Relaxed surfaces of InAlSe2 (I4/mcm)

Miller indices refer to the conventional cell with roughly a = 8.3 Å, c = 6.1 Å. A slab's termination, or an adsorbate's site, needn't be the most stable one. Unless it was free, the lattice is the bulk crystal's, which may come from another functional.

A (100) slab with CO added as an adsorbate (4 Al, 1 C, 4 In, 1 O and 8 Se atoms), relaxed in RPBE with the first 8 atoms held:
18
Lattice="6.2435 0 0 0 8.5602 0 0 0 21.2567" pbc="T T F"
Se 0 2.997 6.011
Se 3.122 5.564 6.011
In 0 0.358 7.331
In 3.122 8.202 7.331
Al 1.561 4.28 7.359
Al 4.683 4.28 7.359
Se 3.122 2.935 8.663
Se 0 5.625 8.663
Se 6.242 1.346 10.1
Se 3.12 7.216 10.099
Al 1.559 0.001 11.403
Al 4.68 0.002 11.403
In 3.115 3.931 11.435
In 6.237 4.63 11.426
Se 6.241 7.274 12.746
Se 3.119 1.285 12.75
C 3.117 5.515 15.696
O 3.112 5.99 16.732

A (100) slab (6 Al, 6 In and 12 Se atoms), relaxed in r2SCAN+rVV10:
24
Lattice="6.0082 0 0 0 8.1718 0 0 0 25.1401" pbc="T T F"
Se 0 2.779 7.235
Se 3.004 5.393 7.235
In 0 0.231 8.542
In 3.004 7.94 8.542
Al 1.502 4.086 8.55
Al 4.506 4.086 8.55
Se 3.004 2.76 9.861
Se 0 5.412 9.861
Se 0 1.303 11.245
Se 3.004 6.868 11.245
Al 1.502 0 12.57
Al 4.506 0 12.57
In 0 4.086 12.57
In 3.004 4.086 12.57
Se 3.004 1.303 13.895
Se 0 6.868 13.895
Se 0 2.76 15.279
Se 3.004 5.412 15.279
In 3.004 0.231 16.598
Al 1.502 4.086 16.59
Al 4.506 4.086 16.59
In 0 7.94 16.598
Se 3.004 2.779 17.905
Se 0 5.393 17.905

A (110) slab (12 Al, 12 In and 24 Se atoms), relaxed in r2SCAN+rVV10:
48
Lattice="6.0082 0 0 0 11.5567 0 0 0 31.6751" pbc="T T F"
In 0 0.159 7.503
In 3.004 11.398 7.503
Se 0 2.853 8.187
Se 3.004 8.704 8.187
Se 3.004 4.728 10.001
Se 0 6.829 10.001
Se 3.004 1.011 10.108
Al 1.5 2.901 10.054
Al 4.508 2.901 10.054
Al 1.504 8.655 10.054
Al 4.504 8.655 10.054
Se 0 10.546 10.108
Se 0 2.894 11.914
Se 3.004 8.663 11.914
In 3.004 5.729 12.809
In 0 5.828 12.809
In 0 0.028 13.049
In 3.004 11.529 13.049
Se 3.004 2.884 13.98
Se 0 8.672 13.98
Al 1.5 2.889 15.838
Al 4.508 2.889 15.838
Se 0 4.748 15.801
Se 3.004 6.809 15.801
Al 1.504 8.668 15.838
Al 4.504 8.668 15.838
Se 0 1.031 15.874
Se 3.004 10.526 15.874
Se 3.004 2.894 17.695
Se 0 8.663 17.695
In 0 5.75 18.626
In 3.004 5.807 18.626
In 3.004 0.05 18.866
In 0 11.507 18.866
Se 0 2.885 19.761
Se 3.004 8.672 19.761
Al 1.5 2.877 21.621
Al 4.508 2.877 21.621
Se 3.004 4.767 21.567
Se 0 6.789 21.567
Al 1.504 8.68 21.621
Al 4.504 8.68 21.621
Se 3.004 1.05 21.675
Se 0 10.506 21.675
Se 0 2.925 23.488
Se 3.004 8.631 23.488
In 0 5.619 24.172
In 3.004 5.937 24.172

A (310) slab (8 Al, 8 In and 16 Se atoms), relaxed in r2SCAN+rVV10 with the first 10 atoms held:
32
Lattice="6.0082 0 0 3.0041 12.9208 0 0 0 25.417" pbc="T T F"
Al 1.502 3.876 11.416
Al 4.506 3.876 11.416
Se 3.004 2.214 12.248
Se 6.008 10.798 12.338
In 3.004 7.752 12.709
In 6.008 7.752 12.709
Se 6.008 4.707 13.079
Se 6.008 0.37 13.169
Al 4.506 11.629 14.001
Al 7.51 11.629 14.001
Se 3.004 8.101 7.056
In 3.004 5.337 7.633
In 6.008 5.123 7.725
Se 6.008 10.651 7.914
Al 4.506 8.987 8.7
Al 7.511 8.987 8.7
Se 6.008 7.305 9.545
Se 6.008 3.049 9.729
In 6.008 12.591 10.132
Se 3.004 9.796 10.37
In 3.004 12.79 10.371
Se 3.004 5.516 10.521
Se 3.004 5.643 14.734
Se 3.004 9.967 14.754
In 3.004 2.433 15.143
In 6.008 2.979 15.413
Se 6.008 8.162 15.525
Se 6.008 12.507 15.621
Al 1.535 6.565 16.438
Al 4.474 6.565 16.438
Se 6.008 4.913 17.313
Se 3.004 7.371 18.048
